Relaxed point defects in ZrSnO3 (R-3)

Each is one defect in a periodic cell, named by the atoms that it adds and removes. Nearby atoms may have rearranged, and its site needn't be the most stable one. Unless it was free, the lattice is the bulk crystal's, which may come from another functional.

One interstitial Al atom (AlO36Sn12Zr12, charge +2, atomic moments summing to 0.6 μB), loosely relaxed in HSE06:
61
Lattice="-2.7123 -7.8298 6.7609 -8.137 1.566 6.7609 -8.137 -1.566 -6.7609" pbc="T T T"
O -9.9 -1.484 -4.501
Zr -8.188 -1.571 -3.327
O -11.797 -1.493 -2.354
O -9.091 -3.15 -2.288
O -6.32 -1.667 -2.334
Sn -10.941 -3.196 -1.248
Sn -11.841 -0.714 0.747
Sn -2.707 -1.515 1.148
Sn -10.783 -6.376 1.163
Sn -8.178 -1.51 1.157
O -12.656 -6.208 2.25
O -15.396 -4.636 2.237
O -4.387 -4.466 2.159
O -7.268 -3.174 2.164
O -1.755 -3.131 2.24
O -4.586 -1.49 2.17
O -10.26 -1.413 2.248
O -7.402 -6.41 2.309
O -9.998 -4.659 2.258
O -7.267 0.052 2.252
O -9.945 -7.85 2.422
O -12.748 -2.933 2.388
O -15.306 -1.56 2.498
O -12.693 -0.1 2.59
Zr -13.616 -4.693 3.157
Zr -5.411 -3.113 3.197
Zr -8.138 -4.68 3.297
Zr -2.768 -4.694 3.281
Zr -10.851 -3.131 3.265
Zr -5.444 0.02 3.323
Zr -13.589 -7.804 3.357
Zr -16.352 -3.12 3.373
Al -13.664 -1.542 3.394
Zr -8.245 -7.795 3.631
Zr -10.872 0.032 3.904
O -6.379 -4.612 4.342
O -9.102 -3.11 4.337
O -14.413 -6.176 4.389
O -3.599 -6.237 4.416
O -17.203 -4.652 4.445
O -3.691 -3.176 4.414
O -14.368 -3.046 4.422
O -6.242 -1.553 4.396
O -11.826 -7.842 4.513
O -9.064 -6.173 4.543
O -11.932 -1.658 4.524
O -11.912 -4.459 4.589
O -9.012 0.008 4.611
O -6.417 -7.792 4.698
Sn -16.322 -6.262 5.473
Sn -10.962 -6.215 5.59
Sn -5.385 -6.047 5.583
Sn -7.977 -1.669 5.586
Sn -12.923 -2.959 6.059
Sn -13.943 -5.465 7.817
Sn -8.199 -4.709 7.905
O -7.214 -6.265 9.009
O -10.054 -4.737 8.998
O -12.793 -6.467 9.271
Zr -10.892 -6.26 10.119
O -9.102 -6.294 11.184

One interstitial Al atom (AlO36Sn12Zr12, charge +1), relaxed in HSE06:
61
Lattice="-2.7123 -7.8298 6.7609 -8.137 1.566 6.7609 -8.137 -1.566 -6.7609" pbc="T T T"
O -9.887 -1.49 -4.47
Zr -8.173 -1.574 -3.279
O -11.813 -1.508 -2.351
O -6.313 -1.634 -2.299
O -9.089 -3.147 -2.248
Sn -10.958 -3.208 -1.212
Sn -12.06 -0.637 0.658
Sn -8.23 -1.499 1.132
Sn -10.82 -6.367 1.189
Sn -2.681 -1.52 1.161
O -4.332 -4.381 2.093
O -7.246 -3.177 2.115
O -7.423 -6.425 2.231
O -10.007 -4.654 2.248
O -4.575 -1.478 2.169
O -10.236 -1.424 2.226
O -7.259 0.055 2.218
O -12.674 -6.215 2.298
O -15.383 -4.647 2.311
O -1.718 -3.117 2.268
O -9.966 -7.853 2.431
O -12.766 -2.984 2.467
O -15.279 -1.565 2.565
O -12.733 -0.108 2.59
Zr -8.133 -4.698 3.217
Zr -5.413 -3.103 3.187
Zr -13.597 -4.696 3.28
Zr -2.755 -4.663 3.275
Zr -10.861 -3.105 3.3
Zr -5.449 0.028 3.3
Zr -13.581 -7.82 3.379
Zr -16.318 -3.112 3.434
Al -13.626 -1.559 3.491
Zr -8.225 -7.79 3.591
Zr -10.852 0.027 3.809
O -6.365 -4.628 4.281
O -9.053 -3.118 4.31
O -14.449 -6.224 4.447
O -3.6 -6.223 4.374
O -3.712 -3.185 4.42
O -6.254 -1.553 4.368
O -11.824 -7.834 4.542
O -9.035 -6.161 4.516
O -17.228 -4.653 4.478
O -14.39 -3.069 4.497
O -11.869 -1.62 4.47
O -6.388 -7.774 4.631
O -11.865 -4.507 4.615
O -9 0.031 4.561
Sn -16.383 -6.288 5.482
Sn -5.392 -6.058 5.53
Sn -8.001 -1.648 5.544
Sn -10.911 -6.2 5.604
Sn -13.008 -3.028 6.356
Sn -13.987 -5.618 7.653
Sn -8.146 -4.666 7.921
O -7.201 -6.261 9.009
O -10.025 -4.696 8.983
O -12.753 -6.444 9.194
Zr -10.9 -6.241 10.047
O -9.116 -6.29 11.152

One interstitial Al atom (AlO36Sn12Zr12, atomic moments summing to 0.5 μB), relaxed in HSE06:
61
Lattice="-2.7123 -7.8298 6.7609 -8.137 1.566 6.7609 -8.137 -1.566 -6.7609" pbc="T T T"
O -9.91 -1.518 -4.535
Zr -8.175 -1.581 -3.363
O -6.327 -1.657 -2.367
O -11.792 -1.497 -2.369
O -9.074 -3.149 -2.32
Sn -10.877 -3.148 -1.214
Sn -11.954 -0.59 0.654
Sn -10.804 -6.327 1.155
Sn -2.752 -1.581 1.157
Sn -8.177 -1.512 1.151
O -12.724 -6.253 2.167
O -15.413 -4.685 2.236
O -9.928 -4.615 2.175
O -4.378 -4.384 2.225
O -7.236 -3.127 2.246
O -4.603 -1.506 2.247
O -10.212 -1.4 2.196
O -7.401 -6.406 2.275
O -1.772 -3.148 2.263
O -7.266 0.058 2.271
O -9.962 -7.831 2.383
O -12.739 -2.986 2.386
O -15.29 -1.555 2.466
O -12.723 -0.095 2.55
Zr -13.589 -4.689 3.23
Zr -8.134 -4.706 3.239
Zr -13.571 -7.818 3.294
Zr -10.872 -3.123 3.291
Zr -5.451 0.047 3.347
Zr -2.741 -4.657 3.367
Zr -16.283 -3.123 3.36
Zr -5.441 -3.073 3.353
Al -13.623 -1.59 3.457
Zr -8.233 -7.793 3.573
Zr -10.866 0.011 3.797
O -11.784 -4.688 4.326
O -14.422 -3.109 4.325
O -9.085 -3.118 4.341
O -14.435 -6.234 4.393
O -3.605 -6.224 4.445
O -6.38 -4.629 4.378
O -11.874 -1.63 4.404
O -11.842 -7.864 4.466
O -9.032 -6.173 4.51
O -17.205 -4.635 4.475
O -3.693 -3.169 4.51
O -6.266 -1.515 4.474
O -6.409 -7.802 4.643
O -9.024 0.029 4.596
Sn -16.319 -6.259 5.481
Sn -10.962 -6.194 5.56
Sn -5.425 -6.111 5.579
Sn -8.073 -1.656 5.59
Sn -12.961 -2.901 6.807
Sn -13.913 -5.524 7.656
Sn -8.216 -4.69 7.908
O -7.244 -6.284 8.991
O -10.054 -4.688 9.042
O -12.749 -6.415 9.231
Zr -10.911 -6.238 10.097
O -9.112 -6.275 11.189

One interstitial Al atom (AlO36Sn12Zr12, charge -1), loosely relaxed in HSE06:
61
Lattice="-2.7123 -7.8298 6.7609 -8.137 1.566 6.7609 -8.137 -1.566 -6.7609" pbc="T T T"
O -9.922 -1.535 -4.629
Zr -8.165 -1.561 -3.499
O -9.015 -3.178 -2.465
O -6.335 -1.685 -2.506
O -11.727 -1.519 -2.49
Sn -10.807 -3.091 -1.289
Sn -6.798 -4.412 -0.477
Sn -12.351 -0.439 0.218
Sn -2.837 -1.622 1.04
Sn -10.671 -6.178 1.128
Sn -8.259 -1.686 1.315
O -15.379 -4.668 2.026
O -12.687 -6.261 2.052
O -1.864 -3.242 2.091
O -9.93 -7.821 2.241
O -4.664 -1.706 2.179
O -9.901 -4.612 2.34
O -15.265 -1.552 2.298
O -7.288 -0.051 2.26
O -7.297 -6.274 2.357
O -4.518 -4.743 2.397
O -12.714 -2.998 2.378
O -12.713 -0.091 2.372
O -7.287 -3.148 2.584
O -9.927 -1.575 2.579
Zr -13.549 -4.712 3.044
Zr -16.351 -3.132 3.02
Zr -13.594 -7.82 3.22
Zr -5.432 -0.085 3.211
Al -13.58 -1.555 3.321
Zr -8.183 -7.821 3.422
Zr -2.691 -4.761 3.408
Zr -5.419 -3.186 3.515
Zr -8.214 -4.687 3.647
Zr -10.881 -3.159 3.565
Zr -10.852 -0.016 3.645
O -14.482 -3.059 4.227
O -14.405 -6.17 4.268
O -17.108 -4.579 4.299
O -11.836 -7.897 4.353
O -11.927 -4.775 4.366
O -11.974 -1.575 4.389
O -9.096 -6.392 4.548
O -3.509 -6.256 4.526
O -3.543 -3.196 4.457
O -6.445 -7.83 4.551
O -6.34 -4.707 4.611
O -5.847 -1.559 4.634
O -9.252 0.333 4.691
O -9.351 -3.541 4.753
Sn -11.04 -6.296 5.542
Sn -5.361 -6.338 5.639
Sn -15.877 -5.648 5.776
Sn -6.754 -0.371 6.239
Sn -8.284 -4.762 7.828
Sn -13.563 -4.778 8.11
O -7.27 -6.339 8.939
O -12.718 -6.353 9.126
O -10.005 -4.782 9.083
Zr -10.88 -6.353 10.222
O -9.216 -6.761 11.308

One interstitial Al atom (AlO36Sn12Zr12, charge -2, atomic moments summing to 0.6 μB), loosely relaxed in HSE06:
61
Lattice="-2.7123 -7.8298 6.7609 -8.137 1.566 6.7609 -8.137 -1.566 -6.7609" pbc="T T T"
Zr -8.149 -1.467 -3.569
O -9.12 -3.088 -2.663
O -11.657 -1.531 -2.617
O -6.303 -1.689 -2.481
Sn -10.76 -3.012 -1.341
Sn -6.707 -4.326 -0.421
Sn -12.373 -0.189 0.306
Sn -3.788 -2.979 0.767
Sn -10.698 -6.221 1.134
Sn -8.242 -1.674 1.333
O -12.407 -8.92 2.015
O -15.391 -4.617 2.015
O -12.691 -6.117 2.08
O -4.874 -1.74 2.129
O -9.807 -7.743 2.293
O -9.899 -4.66 2.317
O -4.373 -4.38 2.302
O -15.247 -1.478 2.254
O -7.254 -0.016 2.258
O -7.238 -6.364 2.383
O -12.722 -2.992 2.391
O -12.64 -0.1 2.443
O -7.302 -3.147 2.625
O -9.901 -1.617 2.631
Zr -16.407 -3.035 2.923
Zr -13.627 -4.661 3.132
Zr -5.364 -0.047 3.14
Zr -13.525 -7.762 3.156
Al -13.58 -1.551 3.33
Zr -8.105 -7.842 3.537
Zr -2.676 -4.723 3.458
Zr -10.886 -3.214 3.523
Zr -8.203 -4.733 3.594
Zr -5.45 -3.156 3.623
Zr -10.748 -0.094 3.82
O -14.552 -2.986 4.2
O -14.463 -6.129 4.31
O -17.105 -4.436 4.315
O -11.82 -7.851 4.411
O -11.947 -4.763 4.411
O -11.959 -1.64 4.419
O -3.596 -6.256 4.462
O -3.549 -3.167 4.548
O -9.03 -6.397 4.621
O -6.332 -4.728 4.609
O -6.366 -7.902 4.687
O -9.347 -3.597 4.716
O -5.823 -1.477 4.663
O -9.093 0.261 4.813
Sn -11.018 -6.27 5.571
Sn -5.339 -6.328 5.709
Sn -15.946 -5.489 5.778
Sn -6.779 -0.267 6.147
Sn -13.635 -5.243 7.887
Sn -8.303 -4.694 7.852
O -9.997 -1.862 8.767
O -7.255 -6.266 8.915
O -12.655 -6.596 9.229
O -9.972 -4.78 9.17
Zr -10.858 -6.355 10.214
O -9.149 -6.728 11.283

One interstitial Al atom (AlO36Sn12Zr12, charge -3), loosely relaxed in HSE06:
61
Lattice="-2.7123 -7.8298 6.7609 -8.137 1.566 6.7609 -8.137 -1.566 -6.7609" pbc="T T T"
Zr -8.089 -1.48 -3.562
O -9.098 -3.007 -2.67
O -11.688 -1.593 -2.615
O -9.184 -5.799 -2.387
O -6.225 -1.755 -2.3
Sn -10.783 -3.103 -1.234
Sn -6.127 -3.506 -0.491
Sn -13.139 -1.449 -0.002
Sn -3.345 -2.332 0.568
Sn -10.75 -6.24 1.188
Sn -8.211 -1.669 1.253
O -12.298 -8.897 2
O -4.83 -1.737 2.084
O -12.718 -6.087 2.225
O -7.238 0.072 2.192
O -9.715 -7.755 2.32
O -15.399 -4.667 2.272
O -15.156 -1.506 2.349
O -9.914 -4.695 2.359
O -4.621 -4.666 2.419
O -7.23 -6.297 2.483
O -7.371 -3.181 2.542
O -12.723 -3.047 2.487
O -9.904 -1.614 2.488
O -12.62 -0.087 2.516
Zr -16.46 -3.03 3.062
Zr -5.354 -0.011 3.077
Zr -13.485 -7.811 3.174
Al -13.518 -1.559 3.338
Zr -13.649 -4.701 3.413
Zr -8.034 -7.871 3.53
Zr -2.736 -4.65 3.456
Zr -10.872 -3.209 3.505
Zr -5.528 -3.119 3.524
Zr -10.724 -0.045 3.573
Zr -8.219 -4.737 3.654
O -11.745 -7.872 4.424
O -14.444 -2.956 4.375
O -11.814 -1.581 4.401
O -6.16 -1.393 4.44
O -14.335 -6.333 4.46
O -3.504 -6.268 4.524
O -11.884 -4.737 4.523
O -3.706 -3.112 4.493
O -6.258 -7.877 4.624
O -8.952 0.183 4.602
O -9 -6.42 4.666
O -6.382 -4.641 4.656
O -9.335 -3.529 4.722
Sn -10.966 -6.321 5.62
Sn -5.306 -6.289 5.702
Sn -16.079 -6.56 5.778
Sn -7.613 -0.977 6.04
Sn -8.224 -4.6 7.876
Sn -13.605 -4.694 8.086
O -7.152 -6.271 8.842
O -10.069 -1.765 8.781
O -10.03 -4.64 9.048
O -12.653 -6.336 9.118
Zr -10.766 -6.243 10.134
O -8.927 -6.325 11.039

One interstitial C atom (CO36Sn12Zr12, charge +2), loosely relaxed in r2SCAN+rVV10:
61
Lattice="-2.7123 -7.8298 6.7609 -8.137 1.566 6.7609 -8.137 -1.566 -6.7609" pbc="T T T"
O -9.929 -1.547 -4.473
Zr -8.178 -1.592 -3.321
O -11.821 -1.545 -2.344
O -9.04 -3.157 -2.239
O -6.38 -1.549 -2.203
Sn -10.92 -3.105 -1.163
Sn -5.418 -3.19 -1.127
Sn -10.899 -6.34 1.197
Sn -8.191 -1.617 1.167
Sn -2.691 -1.621 1.169
Sn -13.567 -1.505 1.258
O -7.302 -6.348 2.202
O -12.717 -3.215 2.234
O -4.601 -1.632 2.226
O -7.223 0.029 2.17
O -9.933 -7.917 2.321
O -12.741 -6.264 2.303
O -9.928 -4.65 2.277
O -4.546 -4.664 2.315
O -15.358 -4.646 2.288
O -1.789 -3.179 2.308
O -7.317 -3.139 2.401
O -15.407 -1.569 2.351
O -9.942 -1.614 2.399
O -12.62 -0.001 2.361
Zr -8.092 -4.866 3.207
Zr -11.017 -3.163 3.21
Zr -5.412 -0.033 3.208
Zr -13.571 -7.861 3.378
Zr -2.751 -4.68 3.416
Zr -16.301 -3.143 3.431
Zr -8.173 -7.928 3.456
Zr -13.639 -4.767 3.472
Zr -5.479 -3.137 3.455
Zr -10.829 -0.026 3.495
O -3.575 -6.299 4.411
O -11.813 -7.868 4.501
O -6.369 -7.877 4.506
O -14.472 -6.312 4.526
O -8.997 -6.25 4.455
O -17.216 -4.705 4.496
O -6.426 -4.693 4.468
O -11.773 -4.649 4.454
O -14.503 -3.197 4.519
O -3.683 -3.182 4.517
O -11.709 -1.643 4.484
O -6.216 -1.496 4.503
O -9.054 0.185 4.465
O -9.158 -3.27 4.922
Sn -16.355 -6.34 5.598
Sn -10.856 -6.272 5.571
Sn -5.405 -6.276 5.563
Sn -7.534 -0.43 5.759
C -8.895 -2.849 5.986
Sn -13.528 -4.707 7.9
Sn -8.111 -4.627 7.94
O -12.688 -6.368 8.978
O -7.255 -6.238 9.045
O -9.961 -4.648 8.994
Zr -10.88 -6.229 9.926
O -9.226 -6.532 11.315

One interstitial C atom (CO36Sn12Zr12, charge +4), loosely relaxed in r2SCAN+rVV10:
61
Lattice="-2.7123 -7.8298 6.7609 -8.137 1.566 6.7609 -8.137 -1.566 -6.7609" pbc="T T T"
O -9.89 -1.655 -4.591
Zr -8.129 -1.65 -3.7
O -8.631 -3.213 -2.312
O -6.072 -2.069 -2.306
O -11.648 -1.564 -2.273
Sn -10.682 -3.106 -1.199
Sn -7.034 -3.754 -0.891
Sn -13.584 -1.778 0.899
Sn -10.793 -6.246 1.093
Sn -2.915 -1.644 1.095
Sn -8.094 -1.396 1.288
O -15.298 -4.812 2.05
O -15.359 -1.663 2.021
O -12.658 -3.205 2.134
O -9.78 -7.963 2.163
O -12.615 -6.347 2.193
O -7.265 -6.11 2.246
O -9.88 -4.572 2.238
O -1.882 -3.146 2.241
O -4.634 -1.553 2.34
O -10.048 -1.452 2.319
O -4.509 -4.582 2.374
O -7.228 -3.03 2.417
O -7.191 0.107 2.446
O -12.834 -0.271 2.726
Zr -16.271 -3.299 2.97
Zr -10.889 -3.156 3.222
Zr -13.497 -7.894 3.308
Zr -8.097 -7.536 3.27
Zr -13.538 -4.795 3.263
Zr -2.726 -4.642 3.483
Zr -8.141 -4.505 3.482
Zr -5.412 -3.075 3.511
Zr -5.366 0.013 3.502
Zr -10.626 0.167 3.453
C -13.089 -0.824 3.918
O -11.621 -8.015 4.308
O -14.625 -3.39 4.305
O -6.408 -7.847 4.437
O -14.291 -6.333 4.421
O -9.034 -6.25 4.426
O -17.129 -4.617 4.385
O -11.777 -4.64 4.356
O -12.165 -1.504 4.45
O -9.211 -3.065 4.497
O -3.569 -6.213 4.572
O -6.403 -4.611 4.569
O -3.602 -3.108 4.574
O -6.251 -1.52 4.649
O -9.046 0.11 4.618
Sn -10.956 -6.303 5.495
Sn -5.454 -6.248 5.648
Sn -16.117 -6.135 5.558
Sn -8.151 -1.578 5.671
Sn -8.205 -4.904 7.865
Sn -13.405 -4.55 7.941
O -7.174 -6.377 9.054
O -12.585 -6.245 9.1
O -10.006 -4.653 9.087
Zr -10.705 -6.133 10.281
O -8.959 -6.225 11.346

One interstitial C atom (CO36Sn12Zr12, atomic moments summing to 1.2 μB), loosely relaxed in r2SCAN+rVV10:
61
Lattice="-2.7123 -7.8298 6.7609 -8.137 1.566 6.7609 -8.137 -1.566 -6.7609" pbc="T T T"
O -9.981 -1.55 -4.55
Zr -8.218 -1.515 -3.428
O -6.39 -1.66 -2.456
O -8.963 -3.143 -2.36
O -11.73 -1.524 -2.36
Sn -5.529 -3.188 -1.246
Sn -10.805 -3.121 -1.217
C -15.076 -1.696 0.826
Sn -12.802 -1.508 0.849
Sn -10.794 -6.226 1.112
Sn -2.828 -1.621 1.187
Sn -8.181 -1.611 1.293
O -15.716 -1.571 1.96
O -12.725 -6.271 2.129
O -9.933 -7.914 2.191
O -15.43 -4.66 2.167
O -12.531 -3.206 2.161
O -7.279 -6.306 2.291
O -9.91 -4.695 2.288
O -1.881 -3.213 2.284
O -4.668 -1.626 2.315
O -12.482 0.021 2.288
O -4.592 -4.666 2.373
O -9.96 -1.588 2.448
O -7.256 -0.006 2.386
O -7.302 -3.155 2.474
Zr -13.622 -7.796 3.245
Zr -13.576 -4.66 3.162
Zr -8.137 -7.914 3.272
Zr -2.82 -4.72 3.424
Zr -16.371 -3.223 3.367
Zr -5.425 -0.015 3.397
Zr -8.194 -4.785 3.506
Zr -10.835 -3.198 3.485
Zr -5.514 -3.143 3.514
Zr -10.814 -0.036 3.589
O -14.453 -6.236 4.338
O -14.517 -3.134 4.276
O -11.826 -7.867 4.389
O -11.907 -4.734 4.417
O -6.432 -7.913 4.546
O -9.051 -6.436 4.465
O -17.232 -4.664 4.482
O -3.669 -3.163 4.53
O -11.757 -1.626 4.548
O -3.591 -6.271 4.566
O -6.377 -4.709 4.584
O -9.251 -3.529 4.649
O -6.2 -1.508 4.682
O -9.038 0.122 4.681
Sn -10.91 -6.277 5.539
Sn -16.203 -6.275 5.554
Sn -5.467 -6.331 5.663
Sn -7.977 -1.387 5.88
Sn -8.276 -4.723 7.885
Sn -13.56 -4.756 8.006
O -7.282 -6.347 8.973
O -10.072 -4.695 9.069
O -12.646 -6.34 9.165
Zr -10.855 -6.268 10.216
O -9.026 -6.287 11.253

One interstitial C atom (CO36Sn12Zr12, charge -2), loosely relaxed in r2SCAN+rVV10:
61
Lattice="-2.7123 -7.8298 6.7609 -8.137 1.566 6.7609 -8.137 -1.566 -6.7609" pbc="T T T"
O -9.886 -1.487 -4.276
Zr -8.096 -1.54 -3.149
O -8.98 -3.109 -2.069
O -11.757 -1.504 -2.089
O -6.339 -1.393 -2.098
Sn -10.897 -3.202 -1.051
Sn -5.249 -3.01 -1.122
Sn -8.457 -0.764 0.974
Sn -10.944 -6.331 1.266
Sn -13.687 -1.697 1.294
Sn -2.591 -1.511 1.325
O -7.008 -3.345 2.138
O -7.244 -6.311 2.153
O -4.326 -4.565 2.236
O -10.077 -1.671 2.151
O -6.962 0.102 2.217
O -9.965 -7.901 2.349
O -9.933 -4.758 2.28
O -12.727 -6.246 2.446
O -12.651 -3.263 2.358
O -1.719 -3.134 2.437
O -15.495 -1.555 2.441
O -4.415 -1.486 2.392
O -15.304 -4.614 2.476
O -12.909 -0.251 2.526
Zr -8.03 -4.681 3.205
Zr -10.854 -0.035 3.207
Zr -8.092 -7.837 3.284
Zr -10.792 -3.151 3.345
Zr -5.385 -3.106 3.276
Zr -2.676 -4.717 3.476
Zr -5.403 0.036 3.526
Zr -13.534 -7.812 3.579
Zr -13.535 -4.677 3.607
Zr -16.264 -3.117 3.583
O -6.267 -7.862 4.314
O -9.014 -0.021 4.339
O -8.829 -6.267 4.422
O -3.597 -6.32 4.401
O -6.279 -4.686 4.389
O -8.976 -3.195 4.372
O -11.559 -1.61 4.514
O -6.287 -1.595 4.464
O -11.719 -7.777 4.632
O -11.699 -4.631 4.586
O -3.632 -3.212 4.563
O -14.422 -3.076 4.615
O -14.423 -6.245 4.677
O -17.193 -4.646 4.661
Sn -5.425 -6.293 5.486
Sn -8.168 -1.568 5.499
Sn -10.585 -6.151 5.587
Sn -16.342 -6.344 5.707
Sn -13.465 -4.573 7.796
O -13.684 -6.978 8.043
Sn -8.007 -4.65 8.07
C -12.419 -6.591 8.477
O -9.85 -4.628 9.1
O -7.135 -6.256 9.204
Zr -10.894 -6.307 9.937
O -9.106 -6.315 11.314

One interstitial C atom (CO36Sn12Zr12, charge +1, atomic moments summing to 0.6 μB), loosely relaxed in r2SCAN+rVV10:
61
Lattice="-2.7123 -7.8298 6.7609 -8.137 1.566 6.7609 -8.137 -1.566 -6.7609" pbc="T T T"
O -9.901 -1.541 -4.52
Zr -8.166 -1.567 -3.339
O -11.791 -1.521 -2.387
O -9.039 -3.138 -2.261
O -6.386 -1.55 -2.191
Sn -10.92 -3.081 -1.197
Sn -5.456 -3.208 -1.125
Sn -2.724 -1.593 1.148
Sn -10.836 -6.311 1.187
Sn -8.21 -1.606 1.212
Sn -13.534 -1.481 1.238
O -12.718 -6.242 2.237
O -15.386 -4.617 2.213
O -4.613 -1.612 2.223
O -7.242 0.028 2.215
O -9.901 -7.896 2.329
O -7.291 -6.326 2.288
O -9.927 -4.655 2.31
O -4.562 -4.659 2.31
O -12.673 -3.186 2.274
O -1.799 -3.151 2.274
O -15.383 -1.55 2.349
O -7.316 -3.148 2.404
O -9.944 -1.616 2.45
O -12.589 0.004 2.409
Zr -5.422 0.013 3.236
Zr -13.577 -7.84 3.279
Zr -8.113 -4.83 3.31
Zr -10.979 -3.172 3.32
Zr -13.641 -4.747 3.391
Zr -2.753 -4.668 3.368
Zr -16.31 -3.116 3.402
Zr -5.479 -3.111 3.441
Zr -8.145 -7.916 3.485
Zr -10.803 -0.029 3.556
O -14.474 -6.305 4.429
O -3.56 -6.265 4.437
O -17.219 -4.682 4.446
O -11.828 -7.853 4.458
O -9.002 -6.283 4.507
O -11.838 -4.684 4.463
O -6.397 -4.668 4.5
O -14.521 -3.214 4.495
O -3.671 -3.163 4.487
O -6.216 -1.481 4.511
O -9.002 0.134 4.544
O -6.35 -7.872 4.563
O -11.71 -1.637 4.551
O -9.205 -3.439 4.822
Sn -16.321 -6.314 5.549
Sn -10.897 -6.281 5.575
Sn -5.382 -6.244 5.596
Sn -7.709 -0.886 5.906
C -8.959 -2.999 5.966
Sn -8.187 -4.573 7.858
Sn -13.546 -4.745 7.954
O -7.232 -6.269 8.932
O -10.013 -4.65 8.954
O -12.679 -6.37 9.063
Zr -10.849 -6.235 10.032
O -9.087 -6.336 11.175

One interstitial C atom (CO36Sn12Zr12, charge +3, atomic moments summing to 0.5 μB), loosely relaxed in r2SCAN+rVV10:
61
Lattice="-2.7123 -7.8298 6.7609 -8.137 1.566 6.7609 -8.137 -1.566 -6.7609" pbc="T T T"
O -9.836 -1.618 -4.525
Zr -8.106 -1.648 -3.549
O -8.74 -3.263 -2.31
O -6.03 -1.901 -2.312
O -11.671 -1.586 -2.31
Sn -10.767 -3.193 -1.224
Sn -7.432 -4.163 -0.627
Sn -13.553 -1.757 0.963
Sn -2.834 -1.552 1.059
Sn -10.771 -6.229 1.18
Sn -8.124 -1.48 1.21
O -15.246 -4.77 2.053
O -1.846 -3.145 2.128
O -15.331 -1.613 2.091
O -9.798 -7.917 2.286
O -12.6 -6.305 2.304
O -7.297 -6.134 2.333
O -4.541 -4.615 2.257
O -12.665 -3.174 2.252
O -4.597 -1.558 2.254
O -10.059 -1.485 2.345
O -7.166 0.054 2.314
O -9.907 -4.58 2.364
O -7.262 -3.07 2.402
O -12.794 -0.243 2.709
Zr -16.257 -3.267 2.977
Zr -2.714 -4.669 3.295
Zr -10.9 -3.131 3.325
Zr -13.478 -7.87 3.358
Zr -8.117 -7.545 3.403
Zr -13.558 -4.755 3.377
Zr -5.404 -3.088 3.394
Zr -5.345 0.013 3.413
Zr -10.62 0.171 3.432
Zr -8.137 -4.501 3.559
C -13.082 -0.744 3.934
O -17.17 -4.681 4.258
O -11.635 -7.998 4.419
O -3.533 -6.239 4.412
O -14.712 -3.414 4.387
O -3.593 -3.168 4.442
O -6.34 -7.816 4.458
O -14.336 -6.338 4.472
O -11.795 -4.61 4.482
O -6.345 -4.594 4.55
O -6.217 -1.528 4.545
O -12.159 -1.427 4.48
O -8.992 0.125 4.537
O -9.017 -6.219 4.553
O -9.179 -3.032 4.561
Sn -16.217 -6.143 5.541
Sn -10.96 -6.284 5.596
Sn -5.324 -6.206 5.597
Sn -8.064 -1.499 5.627
Sn -8.075 -4.857 7.809
Sn -13.541 -4.585 7.913
O -9.979 -4.679 8.913
O -7.111 -6.36 9.011
O -12.611 -6.277 9.008
Zr -10.68 -6.162 10.102
O -8.979 -6.245 11.215

One interstitial C atom (CO36Sn12Zr12, charge +4), loosely relaxed in HSE06:
61
Lattice="-2.7123 -7.8298 6.7609 -8.137 1.566 6.7609 -8.137 -1.566 -6.7609" pbc="T T T"
O -9.877 -1.641 -4.583
Zr -8.132 -1.648 -3.69
O -8.628 -3.213 -2.322
O -6.064 -2.065 -2.299
O -11.659 -1.556 -2.286
Sn -10.703 -3.103 -1.213
Sn -7.058 -3.75 -0.894
Sn -13.591 -1.793 0.912
Sn -10.794 -6.249 1.118
Sn -2.905 -1.637 1.106
Sn -8.111 -1.405 1.308
O -15.367 -1.665 2.029
O -15.296 -4.8 2.059
O -9.774 -7.971 2.191
O -12.622 -6.339 2.205
O -9.883 -4.567 2.249
O -12.659 -3.209 2.151
O -1.872 -3.155 2.243
O -7.274 -6.117 2.253
O -4.632 -1.552 2.339
O -10.067 -1.453 2.341
O -4.498 -4.58 2.374
O -7.221 -3.041 2.416
O -7.189 0.107 2.439
O -12.827 -0.264 2.738
Zr -16.269 -3.298 2.979
Zr -10.886 -3.161 3.226
Zr -13.495 -7.894 3.304
Zr -8.095 -7.531 3.279
Zr -13.542 -4.794 3.273
Zr -2.724 -4.644 3.484
Zr -8.139 -4.507 3.471
Zr -5.41 -3.075 3.499
Zr -5.371 0.014 3.491
Zr -10.624 0.168 3.454
C -13.082 -0.817 3.923
O -11.633 -8.019 4.302
O -14.632 -3.393 4.312
O -6.403 -7.844 4.421
O -14.29 -6.335 4.409
O -9.022 -6.242 4.425
O -17.135 -4.612 4.377
O -11.785 -4.632 4.356
O -9.204 -3.074 4.484
O -12.158 -1.494 4.456
O -3.56 -6.216 4.561
O -6.403 -4.599 4.554
O -3.607 -3.114 4.562
O -6.238 -1.521 4.627
O -9.044 0.111 4.606
Sn -10.955 -6.305 5.479
Sn -16.123 -6.14 5.533
Sn -5.453 -6.238 5.625
Sn -8.136 -1.583 5.645
Sn -8.201 -4.9 7.881
Sn -13.404 -4.551 7.959
O -7.168 -6.382 9.054
O -12.579 -6.254 9.106
O -10.01 -4.655 9.095
Zr -10.703 -6.139 10.273
O -8.963 -6.233 11.33
